Relaxed structures from a DFT study of these cases:
- an O vacancy with added H near the interface of amorphous HfO2 on amorphous InGaZn4O7
- an O vacancy near the interface of amorphous HfO2 on amorphous InGaZn4O7

They can include metastable forms and reference structures, such as a clean host or a free molecule. Learned potentials proposed many of the starting structures, and made any amorphous part.

A periodic cell (Ga11HHf40In11O156Zn44, net moment 1 μB), relaxed in r2SCAN:
263
Lattice="11 0 0 0 11 0 0 0 26.5684" pbc="T T T"
O 4.367 8.585 0.083
O 10.914 7.097 0.531
O 2.93 6.434 0.637
In 1.48 2.486 0.86
O 6.731 8.95 0.922
O 9.696 9.475 0.865
Zn 7.322 7.098 1.129
Zn 0.122 10.775 1.075
O 6.163 5.534 1.309
O 1.874 9.962 1.336
Zn 2.864 8.348 1.445
Zn 5.864 1.779 1.462
O 1.248 4.451 1.469
O 5.152 10.961 1.503
In 7.962 10.486 1.589
O 10.85 1.554 2.022
Zn 4.41 5.982 1.976
Zn 3.307 0.03 2.155
Zn 10.15 7.897 2.188
O 7.784 1.432 2.267
O 2.618 1.829 2.486
Zn 5.52 9.124 2.548
O 5.362 3.248 2.568
O 8.885 4.108 2.665
Zn 6.907 4.347 2.708
Ga 9.281 2.343 2.773
O 8.405 7.236 2.783
O 4.209 7.778 2.848
Zn 1.443 5.146 3.227
O 3.428 5.394 3.597
O 0.098 6.5 3.635
O 7.038 9.942 3.584
Zn 0.966 1.817 3.737
In 3.726 3.192 3.772
O 10.255 9.156 3.902
O 3.984 10.541 3.998
In 9.037 5.686 4.129
Zn 5.779 0.222 4.404
O 1.698 3.507 4.438
O 9.941 1.856 4.509
Zn 8.205 8.677 4.477
O 7.086 4.853 4.625
Ga 3.593 7.006 4.617
O 2.181 8.337 4.553
Zn 10.136 10.919 4.728
Ga 0.396 7.937 4.772
O 5.033 2.04 5.044
O 1.264 0.273 5.105
Ga 2.737 10.004 5.182
Zn 6.385 3.335 5.511
O 8.29 7.171 5.678
O 5.064 7.361 5.666
Zn 1.059 4.659 5.935
O 10.065 4.933 5.864
Zn 9.571 3.04 6.122
Zn 6.534 6.119 6.104
O 8.897 10.351 6.111
O 2.403 6.074 6.243
O 6.004 10.815 6.392
O 0.111 7.916 6.588
Ga 1.189 1.313 6.671
Zn 5.372 8.944 6.729
Zn 4.689 1.292 6.795
O 7.78 2.38 6.751
O 5.379 4.478 6.905
O 3.281 9.44 6.897
Ga 7.691 0.462 6.95
O 0.468 2.963 6.95
In 9.496 6.533 7.335
O 2.866 1.083 7.409
Zn 10.2 9.538 7.379
Zn 3.72 5.261 7.465
Zn 2.019 7.653 7.555
O 0.114 0.261 7.751
O 7.679 5.472 7.968
O 6.371 8.296 8.317
In 6.625 3.602 8.445
O 5.243 1.984 8.544
Ga 2.683 10.431 8.494
Zn 0.668 3.848 8.748
O 7.706 0.221 8.767
O 10.726 5.546 8.763
O 3.533 6.868 8.815
O 9.423 8.371 8.782
O 2.635 4.121 8.89
O 1.494 9.049 8.907
Zn 3.346 2.339 9.236
Zn 4.665 8.335 9.415
Ga 0.258 0.905 9.484
Zn 5.803 0.493 9.629
In 6.769 6.426 9.575
O 4.228 10.229 9.615
O 2.068 0.768 9.85
In 7.726 9.307 9.819
O 10.677 2.574 9.864
O 5.414 4.852 10.072
In 10.935 8.915 10.333
In 3.37 5.494 10.432
Zn 8.324 1.304 10.496
O 7.407 3.043 10.455
Ga 10.302 5.861 10.497
O 10.1 10.892 10.455
O 6.13 8.002 10.823
O 8.445 6.078 10.889
O 4.067 2.101 11.104
O 6.962 10.962 11.148
O 0.513 7.086 11.16
Zn 5.618 3.301 11.424
In 3.372 0.008 11.547
O 8.966 8.83 11.553
Zn 8.411 4.226 11.666
Zn 10.7 2.576 11.827
O 10.421 4.516 11.791
O 3.765 6.964 12.005
O 1.613 9.839 11.96
O 2.325 4.644 12.055
Zn 2.131 7.997 12.095
Zn 9.379 10.582 12.303
Zn 2.708 2.707 12.404
O 9.109 1.518 12.544
Zn 8.341 7.297 12.544
Ga 5.229 7.986 12.491
O 4.765 9.762 12.609
O 1.024 1.812 12.985
Zn 0.676 5.482 13.027
Zn 6.403 10.866 13.01
O 5.089 4.04 13.197
O 6.552 7.086 13.443
O 3.703 0.916 13.54
O 8.062 4.103 13.559
O 6.504 1.722 13.733
Zn 3.42 5.092 13.679
O 1.491 7.247 13.748
Zn 1.106 10.848 13.679
Zn 6.428 5.138 13.947
O 9.566 6.532 13.883
O 10.233 9.863 13.94
Ga 8.307 2.278 14.101
Zn 10.765 7.97 14.319
O 2.9 3.216 14.396
O 7.089 9.642 14.425
H 0.601 4.816 14.544
Zn 4.116 10.266 14.61
Hf 4.779 2.301 14.652
O 4.506 8.261 14.81
Hf 0.986 2.687 14.962
O 10.013 3.124 14.973
O 2.182 9.825 14.993
Hf 9.215 5.046 15.268
Hf 2.589 7.768 15.42
Hf 8.835 10.111 15.358
O 3.098 5.808 15.479
O 0.78 0.876 15.627
O 8.432 1.074 15.623
O 7.25 5.858 15.606
Hf 6.49 7.827 15.557
O 4.934 0.727 16.032
O 5.008 3.786 16.097
O 8.463 8.225 16.124
O 0.628 7.93 16.161
O 7.962 3.676 16.288
O 1.71 3.367 16.777
O 10.174 9.91 16.802
Hf 1.255 10.291 16.904
O 9.766 5.873 17.028
O 5.37 6.597 17.029
Hf 3.321 4.635 17.114
O 5.901 9.119 17.078
O 2.867 8.8 17.234
Hf 8.724 2.132 17.415
Hf 6.549 4.759 17.393
Hf 10.132 7.854 17.494
Hf 5.733 0.046 17.711
O 2.046 0.712 18.038
O 7.69 0.348 18.239
O 10.325 0.979 18.211
O 10.161 3.458 18.201
Hf 4.419 7.92 18.204
O 2.95 6.251 18.341
Hf 0.934 2.287 18.463
O 7.267 2.986 18.508
O 4.845 4.311 18.522
O 0.386 9.294 18.721
O 7.665 5.915 18.752
O 8.762 8.644 18.881
O 4.645 9.925 18.995
O 0.132 6.652 19.146
O 2.292 3.827 19.177
Hf 9.52 5.132 19.207
O 5.162 1.513 19.253
Hf 9.446 10.556 19.411
O 5.576 7.454 19.841
Hf 4.139 3.298 20.096
Hf 1.773 5.683 20.065
Hf 7.64 7.685 20.25
Hf 7.147 2.141 20.429
O 8.943 1.214 20.526
O 0.656 2.026 20.481
Hf 1.131 8.905 20.495
Hf 4.368 0.027 20.609
O 8.58 3.78 20.558
O 2.7 7.578 20.634
O 2.398 10.425 20.616
O 10.928 4.655 20.744
O 8.968 6.445 20.952
O 10.826 10.422 21.015
O 3.368 1.725 21.225
O 5.819 3.514 21.155
O 3.484 4.978 21.202
O 8.33 9.557 21.202
O 6.25 0.473 21.332
Hf 10.024 2.758 21.509
Hf 4.673 7.406 21.694
Hf 1.575 0.828 21.885
O 4.701 9.479 21.91
O 10.937 7.991 22.024
O 6.705 7.988 22.133
O 1.35 5.918 22.313
Hf 10.159 5.88 22.489
O 7.728 2.494 22.622
O 5.712 5.91 22.635
Hf 6.637 10.014 22.679
Hf 9.899 9.866 22.829
O 10.774 1.171 22.907
O 1.654 3.155 22.898
Hf 6.499 4.105 23.024
O 1.548 9.714 22.973
Hf 2.85 4.614 23.137
O 10.238 3.918 23.183
O 3.53 7.304 23.363
O 8.23 5.481 23.465
Hf 1.494 7.686 23.463
O 8.29 10.904 23.51
O 4.563 3.505 23.647
O 2.335 0.961 23.814
O 8.811 8.283 23.752
Hf 7.084 7.099 24.105
O 5.7 0.619 24.189
O 10.896 6.721 24.445
Hf 0.46 2.445 24.513
O 6.071 8.91 24.476
Hf 7.698 1.478 24.647
O 10.744 9.69 24.738
O 2.384 5.665 24.823
Hf 4.044 1.876 24.862
Zn 9.095 4.133 24.908
O 7.153 3.554 24.978
Hf 1.815 10.41 25.046
O 9.493 2.082 25.099
O 5.575 6.091 25.234
O 2.095 8.384 25.277
Hf 3.868 7.114 25.464
O 2.35 2.921 25.561
Hf 9.82 8.11 25.645
O 10.933 4.11 25.711
O 3.653 0.018 25.759
O 8.151 7.03 25.905
O 0.777 0.88 26.045
Hf 5.537 10.158 26.067
O 7.281 0.329 26.277
Zn 5.887 4.383 26.294
O 5.088 2.582 26.382
Hf 1.058 5.62 26.418

A periodic cell (Ga11HHf40In11O156Zn44, charge +1), relaxed in r2SCAN:
263
Lattice="11 0 0 0 11 0 0 0 26.5684" pbc="T T T"
O 4.384 8.609 0.116
O 10.939 7.119 0.541
O 2.946 6.466 0.652
In 1.489 2.5 0.853
O 6.759 8.963 0.917
O 9.715 9.495 0.865
Zn 7.335 7.105 1.117
Zn 0.156 10.781 1.06
O 6.176 5.54 1.322
Zn 2.864 8.362 1.445
Zn 5.882 1.79 1.453
O 1.28 4.465 1.479
O 1.867 9.961 1.468
O 5.163 10.973 1.52
In 7.98 10.504 1.577
O 10.864 1.567 2.024
Zn 4.418 5.995 1.97
Zn 3.324 0.045 2.175
Zn 10.16 7.914 2.181
O 7.797 1.438 2.285
O 2.626 1.847 2.49
Zn 5.537 9.138 2.514
O 5.384 3.24 2.596
O 8.894 4.112 2.68
Zn 6.918 4.354 2.712
Ga 9.297 2.348 2.772
O 8.418 7.241 2.789
O 4.237 7.791 2.863
Zn 1.458 5.151 3.237
O 3.442 5.409 3.613
O 7.048 9.947 3.587
Zn 0.979 1.82 3.731
O 0.104 6.488 3.657
In 3.731 3.2 3.768
O 10.257 9.15 3.917
O 3.985 10.552 4.024
In 9.041 5.688 4.131
Zn 5.782 0.212 4.406
Zn 8.201 8.658 4.449
O 9.947 1.853 4.513
O 1.711 3.506 4.457
O 7.089 4.852 4.641
Ga 3.629 7.04 4.587
O 2.188 8.328 4.581
Zn 10.132 10.916 4.723
Ga 0.399 7.93 4.781
O 1.264 0.275 5.108
O 5.025 2.038 5.056
Ga 2.732 10.006 5.188
Zn 6.372 3.334 5.504
O 8.275 7.172 5.684
O 5.051 7.354 5.708
Zn 1.038 4.65 5.947
O 10.044 4.924 5.873
Zn 9.553 3.031 6.116
Zn 6.526 6.112 6.112
O 8.899 10.374 6.121
O 2.36 6.056 6.293
O 5.998 10.815 6.404
O 0.088 7.91 6.591
Ga 1.179 1.307 6.672
Zn 4.671 1.284 6.796
O 7.764 2.383 6.761
Zn 5.36 8.949 6.755
O 5.361 4.465 6.91
O 3.277 9.453 6.905
Ga 7.683 0.466 6.957
O 0.443 2.947 6.953
In 9.471 6.528 7.334
O 2.853 1.093 7.424
Zn 10.176 9.525 7.377
Zn 3.704 5.253 7.465
Zn 1.998 7.627 7.564
O 0.135 0.224 7.751
O 7.641 5.477 7.991
O 6.354 8.301 8.349
In 6.589 3.603 8.461
Ga 2.657 10.422 8.494
O 5.23 1.973 8.55
O 10.694 5.531 8.747
O 7.703 0.211 8.767
Zn 0.642 3.834 8.751
O 3.538 6.857 8.836
O 9.411 8.351 8.784
O 2.608 4.104 8.888
O 1.495 9.018 8.911
Zn 3.324 2.326 9.243
Ga 0.233 0.878 9.48
Zn 4.64 8.337 9.456
Zn 5.782 0.467 9.612
In 6.727 6.42 9.604
O 4.2 10.227 9.616
O 10.639 2.544 9.837
In 7.718 9.284 9.829
O 2.039 0.749 9.857
O 5.387 4.825 10.07
In 10.94 8.893 10.34
In 3.343 5.477 10.431
O 10.086 10.852 10.445
Zn 8.289 1.276 10.488
O 7.377 3.027 10.461
Ga 10.26 5.862 10.474
O 8.408 6.062 10.897
O 6.079 7.975 10.857
O 4.021 2.096 11.116
O 6.928 10.914 11.118
O 0.496 7.056 11.152
Zn 5.585 3.269 11.446
O 8.955 8.795 11.551
In 3.331 10.997 11.553
Zn 8.393 4.213 11.665
O 10.386 4.496 11.731
Zn 10.667 2.568 11.797
O 2.292 4.624 12.028
O 1.574 9.808 11.956
O 3.733 6.905 12.055
Zn 2.108 7.975 12.14
Zn 9.403 10.537 12.308
Zn 2.63 2.694 12.401
O 9.057 1.474 12.484
Zn 8.343 7.277 12.577
Ga 5.189 7.941 12.557
O 4.708 9.729 12.595
O 0.932 1.841 13.011
Zn 0.627 5.47 12.984
Zn 6.365 10.76 12.966
O 5.116 4.054 13.21
O 6.558 7.039 13.446
O 3.57 0.886 13.552
O 6.341 1.662 13.578
O 8.158 3.986 13.591
Zn 3.423 5.127 13.632
Zn 1.117 10.849 13.702
O 1.465 7.18 13.764
O 9.572 6.478 13.891
O 10.22 9.83 13.948
Ga 8.088 2.151 13.956
Zn 6.479 5.083 14.007
O 2.881 3.244 14.357
H 0.441 4.641 14.396
Zn 10.747 7.936 14.352
O 7.107 9.618 14.388
Hf 4.697 2.307 14.643
Zn 4.087 10.245 14.607
O 4.509 8.221 14.756
Hf 0.999 2.676 15.025
O 2.174 9.756 14.978
Hf 9.233 5.003 15.337
Hf 2.579 7.735 15.44
Hf 8.834 10.111 15.37
O 8.443 1.107 15.471
O 3.094 5.78 15.465
O 0.84 0.825 15.58
O 10.147 3.151 15.63
O 7.275 5.87 15.619
Hf 6.497 7.817 15.551
O 4.936 0.718 15.984
O 4.996 3.767 16.09
O 8.465 8.225 16.131
O 7.857 3.674 16.217
O 0.628 7.866 16.178
O 1.818 3.324 16.795
O 10.202 9.9 16.782
Hf 1.287 10.296 16.919
O 5.367 6.603 17.018
O 5.902 9.134 17.037
Hf 3.359 4.655 17.127
O 9.743 5.864 17.072
O 2.883 8.806 17.227
Hf 8.848 2.224 17.285
Hf 6.573 4.774 17.416
Hf 10.137 7.857 17.513
Hf 5.779 0.076 17.668
O 2.085 0.719 18.034
O 7.762 0.367 18.078
O 10.396 0.995 18.143
Hf 4.445 7.944 18.202
O 10.21 3.474 18.331
O 2.973 6.279 18.347
Hf 0.981 2.307 18.489
O 7.393 3.032 18.486
O 4.882 4.32 18.528
O 0.405 9.311 18.71
O 7.666 5.946 18.774
O 8.777 8.685 18.886
O 4.698 9.954 18.965
O 5.233 1.542 19.225
O 2.317 3.863 19.198
O 0.144 6.675 19.163
Hf 9.517 5.149 19.253
Hf 9.486 10.605 19.349
O 5.593 7.484 19.842
Hf 4.163 3.331 20.113
Hf 1.79 5.713 20.077
Hf 7.658 7.721 20.262
Hf 7.18 2.179 20.39
O 8.969 1.241 20.474
O 0.684 2.043 20.493
Hf 1.149 8.927 20.492
Hf 4.405 0.048 20.578
O 8.572 3.822 20.623
O 2.715 7.599 20.642
O 2.426 10.442 20.588
O 10.937 4.686 20.785
O 8.983 6.481 20.973
O 10.84 10.443 20.995
O 3.394 1.741 21.194
O 5.849 3.526 21.156
O 3.526 5.019 21.206
O 8.345 9.58 21.218
O 6.28 0.498 21.314
Hf 10.04 2.772 21.515
Hf 4.693 7.419 21.696
Hf 1.606 0.833 21.871
O 4.717 9.504 21.89
O 10.96 8.012 22.03
O 6.714 8.015 22.142
O 1.38 5.944 22.326
Hf 10.182 5.894 22.501
O 7.765 2.486 22.635
O 5.744 5.925 22.649
Hf 6.637 10.047 22.678
Hf 9.894 9.874 22.799
O 10.804 1.19 22.901
O 1.697 3.2 22.909
O 1.598 9.736 22.945
Hf 6.547 4.113 23.016
Hf 2.896 4.654 23.149
O 10.267 3.923 23.202
O 3.553 7.316 23.367
O 8.258 5.489 23.478
Hf 1.516 7.712 23.463
O 8.303 10.902 23.53
O 4.601 3.523 23.652
O 2.371 0.994 23.792
O 8.835 8.279 23.751
Hf 7.102 7.114 24.101
O 5.717 0.629 24.192
Hf 0.489 2.475 24.501
O 10.932 6.732 24.462
O 6.068 8.918 24.485
Hf 7.731 1.494 24.645
O 10.779 9.688 24.708
O 2.422 5.686 24.847
Hf 4.067 1.899 24.862
Zn 9.12 4.144 24.923
O 7.176 3.566 24.982
Hf 1.834 10.438 24.997
O 9.524 2.089 25.107
O 5.595 6.118 25.254
O 2.133 8.424 25.274
Hf 3.894 7.149 25.47
O 2.37 2.931 25.566
Hf 9.845 8.123 25.636
O 10.957 4.12 25.731
O 3.66 0.035 25.761
O 8.176 7.043 25.908
O 0.808 0.881 26.044
Hf 5.547 10.177 26.061
O 7.278 0.362 26.29
Zn 5.902 4.404 26.281
O 5.1 2.606 26.394
Hf 1.079 5.638 26.423

A periodic cell (Ga11HHf40In11O156Zn44, charge +3), relaxed in r2SCAN:
263
Lattice="11 0 0 0 11 0 0 0 26.5684" pbc="T T T"
O 4.383 8.63 0.154
O 2.967 6.489 0.632
O 10.998 7.163 0.564
O 9.705 9.503 0.84
In 1.383 2.568 0.895
O 6.773 8.934 0.911
Zn 7.351 7.069 1.105
O 1.898 10.025 1.111
Zn 0.044 10.845 1.144
O 6.157 5.536 1.294
Zn 5.879 1.8 1.425
O 1.286 4.526 1.498
Zn 2.875 8.366 1.455
In 7.954 10.485 1.612
O 5.201 10.962 1.565
Zn 4.393 5.958 1.964
Zn 3.335 0.087 2.121
O 10.795 1.577 2.085
Zn 10.127 7.874 2.19
O 7.748 1.425 2.296
O 2.548 1.825 2.486
O 5.282 3.262 2.506
Zn 5.546 9.067 2.509
O 8.828 4.105 2.692
Zn 6.846 4.342 2.701
Ga 9.22 2.347 2.834
O 8.386 7.236 2.791
O 4.196 7.78 2.859
Zn 1.412 5.166 3.273
O 3.402 5.402 3.612
O 7.004 9.92 3.59
In 3.669 3.193 3.742
O 0.037 6.472 3.671
Zn 0.927 1.821 3.772
O 10.238 9.152 3.887
O 3.877 10.547 3.985
In 8.97 5.68 4.143
Zn 5.692 0.184 4.35
O 1.659 3.506 4.463
O 2.129 8.316 4.54
Zn 8.167 8.674 4.506
O 9.876 1.841 4.556
O 7.006 4.841 4.624
Ga 3.572 7.029 4.58
Zn 10.089 10.903 4.727
Ga 0.344 7.915 4.782
O 4.96 2.021 5.009
O 1.19 0.262 5.117
Ga 2.658 9.991 5.184
Zn 6.295 3.32 5.481
O 8.209 7.15 5.691
O 4.984 7.34 5.704
O 9.974 4.911 5.887
Zn 0.968 4.633 5.96
Zn 9.475 3.025 6.142
Zn 6.453 6.095 6.101
O 8.813 10.312 6.069
O 2.283 6.043 6.303
O 5.904 10.798 6.359
O 0.028 7.895 6.585
Ga 1.091 1.291 6.687
Zn 4.57 1.271 6.747
O 7.675 2.357 6.734
Zn 5.287 8.941 6.724
Ga 7.604 0.433 6.889
O 5.274 4.445 6.894
O 3.186 9.428 6.904
O 0.371 2.936 6.967
In 9.406 6.503 7.344
O 2.767 1.064 7.427
Zn 10.104 9.502 7.363
Zn 3.622 5.231 7.467
Zn 1.903 7.609 7.575
O 0.026 0.211 7.743
O 7.569 5.426 7.98
O 6.261 8.261 8.325
In 6.506 3.552 8.414
O 5.115 1.952 8.516
Ga 2.56 10.395 8.498
O 7.631 0.167 8.692
O 9.336 8.312 8.743
Zn 0.542 3.812 8.767
O 10.592 5.504 8.797
O 2.513 4.078 8.916
O 3.436 6.833 8.857
O 1.391 9.002 8.93
Zn 3.224 2.288 9.226
Zn 4.553 8.319 9.402
Zn 5.702 0.428 9.508
Ga 0.118 0.834 9.486
In 6.642 6.369 9.572
O 4.1 10.199 9.629
In 7.654 9.255 9.752
O 1.934 0.725 9.86
O 10.551 2.514 9.853
O 5.28 4.8 10.059
O 7.268 2.918 10.406
In 3.216 5.452 10.437
In 10.828 8.882 10.362
Zn 8.251 1.17 10.457
Ga 10.163 5.844 10.524
O 9.955 10.828 10.457
O 6.013 7.931 10.82
O 8.284 5.997 10.926
O 6.797 10.872 11.012
O 3.914 2.081 11.138
O 0.405 7.042 11.19
Zn 5.494 3.258 11.39
Zn 8.3 4.101 11.509
O 8.872 8.699 11.459
In 3.22 10.984 11.553
Zn 10.598 2.504 11.802
O 10.255 4.445 11.781
O 1.522 9.795 12.02
O 2.143 4.664 12.093
O 3.676 6.86 12.12
Zn 2.023 7.948 12.164
Zn 2.544 2.76 12.352
O 9.018 1.412 12.473
Ga 5.157 7.916 12.452
Zn 9.081 10.37 12.453
Zn 8.219 7.287 12.586
O 4.583 9.656 12.661
Zn 6.183 10.79 12.831
O 0.914 1.869 13.034
Zn 0.341 5.548 13.084
O 5.091 4.084 13.165
O 6.283 1.656 13.536
O 3.528 0.876 13.6
O 8.082 3.834 13.555
Zn 3.403 5.264 13.551
O 6.414 7.127 13.586
Zn 0.918 10.865 13.738
H 8.997 4.115 13.788
O 9.561 6.51 13.788
O 1.412 7.176 13.809
O 7.572 9.934 13.835
Ga 8.044 1.915 13.948
O 10.202 9.884 14.002
Zn 6.407 5.06 14.087
Zn 10.681 8.059 14.304
O 2.864 3.318 14.399
Hf 4.674 2.317 14.588
Zn 3.886 10.239 14.609
O 10.652 4.329 14.782
Hf 1.001 2.843 14.952
O 1.957 9.779 15.135
O 4.402 8.43 15.165
O 3.204 5.868 15.437
Hf 8.668 9.964 15.515
O 8.496 1.185 15.606
Hf 2.361 7.723 15.584
O 0.645 1.066 15.651
Hf 9.292 5.719 15.737
O 7.137 5.836 15.697
Hf 6.32 7.808 15.68
O 8.524 7.909 15.816
O 4.92 0.904 16.034
O 5.121 3.829 16.007
O 0.365 7.252 16.108
O 8.384 3.93 16.435
O 6.752 9.686 16.485
O 10.329 9.676 16.644
O 1.709 3.454 16.791
Hf 3.359 4.596 17.004
Hf 1.185 10.556 16.995
O 5.365 6.877 17.221
O 2.503 8.731 17.426
Hf 8.873 2.189 17.458
Hf 6.563 4.767 17.462
Hf 5.891 0.175 17.572
O 9.737 6.017 17.687
Hf 10.477 7.912 17.823
O 2.224 0.906 17.983
O 10.469 0.938 18.09
O 2.863 6.144 18.22
O 7.783 0.61 18.355
O 10.218 3.412 18.43
Hf 1.028 2.365 18.527
O 4.844 4.272 18.456
Hf 4.065 7.822 18.497
O 4.805 9.887 18.626
O 7.551 3.264 18.675
O 8.779 8.707 18.753
O 0.336 9.595 18.833
O 7.425 5.944 18.862
O 5.274 1.549 19.182
O 2.35 3.812 19.238
Hf 9.095 4.888 19.4
O 0.583 7.156 19.452
Hf 9.547 10.58 19.512
O 5.63 7.629 19.859
Hf 4.198 3.251 20.101
Hf 1.837 5.65 20.113
Hf 7.68 7.801 20.221
O 2.496 10.418 20.33
O 3.019 7.604 20.391
Hf 4.431 10.954 20.384
O 0.867 1.983 20.517
Hf 7.209 2.061 20.523
Hf 1.22 8.851 20.547
O 9.11 1.32 20.558
O 10.929 4.731 20.657
O 9.004 6.471 20.838
O 8.535 3.775 21.026
O 5.885 3.532 21.084
O 8.54 9.556 21.108
O 10.942 10.443 21.097
O 6.342 0.323 21.168
O 3.529 1.596 21.238
O 3.577 4.999 21.154
Hf 10.283 2.743 21.532
Hf 4.781 7.489 21.726
Hf 1.732 0.632 21.901
O 4.675 9.554 21.871
O 10.874 7.987 22.11
O 1.44 6.021 22.248
O 6.785 8.129 22.153
Hf 10.221 5.916 22.422
O 5.827 5.966 22.616
O 1.825 9.524 22.556
O 7.438 2.262 22.698
Hf 9.873 9.853 22.821
Hf 6.494 10.137 22.809
O 10.927 1.238 22.865
Hf 6.676 4.142 22.938
O 1.911 3.232 23.038
Hf 3.058 4.759 23.147
O 10.411 3.942 23.181
O 3.549 7.231 23.321
O 8.35 5.555 23.391
Hf 1.501 7.774 23.504
O 8.283 10.891 23.516
O 4.717 3.585 23.655
O 8.832 8.348 23.84
O 2.297 0.807 23.915
Hf 7.152 7.12 24.103
O 5.688 0.506 24.179
Hf 0.601 2.429 24.5
O 10.956 6.696 24.508
O 5.957 8.834 24.508
O 0.016 9.577 24.587
Hf 7.726 1.528 24.671
Hf 4.069 1.952 24.826
O 7.33 3.66 24.92
Zn 9.256 4.148 24.904
O 2.489 5.672 24.875
O 9.559 2.068 24.979
O 5.647 6.12 25.231
O 2.248 8.446 25.255
Hf 3.96 7.169 25.455
Hf 1.938 10.445 25.461
O 2.457 2.844 25.664
Hf 9.882 8.123 25.652
O 0.054 4.051 25.77
O 3.762 0.157 25.896
O 8.236 7.003 25.911
O 0.725 0.938 26.138
Hf 5.58 10.165 26.101
O 5.311 2.556 26.247
Zn 5.994 4.414 26.223
O 7.312 0.323 26.281
Hf 1.117 5.667 26.412
